Relaxed structures from a DFT study of gaseous Mo(CO)4(CNMe); name: tetracarbonyl(methyl isocyanide)molybdenum

They can include metastable forms and fragments. An ion may have rearranged or come apart. Learned potentials proposed many of the starting structures.

The neutral form of Mo(CO)4(CNMe) (6 C, 3 H, 1 Mo, 1 N and 4 O atoms, singlet), relaxed in ωB97X-D3(BJ):
15
pbc="F F F"
Mo -0.337 1.047 0.863
C 0.204 2.408 -0.57
O 0.588 3.158 -1.344
C -0.731 -0.324 2.333
O -0.867 -1.093 3.169
C -0.249 2.503 2.26
O -0.149 3.32 3.06
C 1.539 0.704 1.143
O 2.664 0.491 1.303
C -0.464 -0.49 -0.616
N -0.474 -1.341 -1.407
C -0.439 -2.391 -2.362
H 0.58 -2.8 -2.419
H -0.731 -2.005 -3.349
H -1.134 -3.188 -2.063

The cation of Mo(CO)4(CNMe) (6 C, 3 H, 1 Mo, 1 N and 4 O atoms, charge +1, doublet), relaxed in ωB97X-D3(BJ):
15
pbc="F F F"
Mo -0.287 1.036 0.889
C 0.191 2.383 -0.612
O 0.493 3.102 -1.433
C -0.791 -0.353 2.355
O -1.035 -1.117 3.153
C -0.224 2.55 2.363
O -0.153 3.348 3.159
C 1.678 0.74 1.161
O 2.792 0.571 1.3
C -0.394 -0.529 -0.616
N -0.424 -1.363 -1.409
C -0.458 -2.399 -2.394
H 0.549 -2.83 -2.483
H -0.766 -1.966 -3.356
H -1.171 -3.172 -2.077

The anion of Mo(CO)4(CNMe) (6 C, 3 H, 1 Mo, 1 N and 4 O atoms, charge -1, doublet), relaxed in ωB97X-D3(BJ):
15
pbc="F F F"
Mo -0.265 0.983 0.833
C 0.124 2.341 -0.625
O 0.379 3.103 -1.46
C -0.816 -0.361 2.253
O -1.096 -1.138 3.064
C -0.043 2.412 2.246
O 0.106 3.229 3.059
C 1.585 0.431 0.918
O 2.701 0.093 0.964
C -0.813 -0.366 -0.611
N -1.097 -1.173 -1.46
C -0.337 -2.184 -2.153
H 0.713 -2.203 -1.811
H -0.355 -1.99 -3.237
H -0.786 -3.175 -1.98
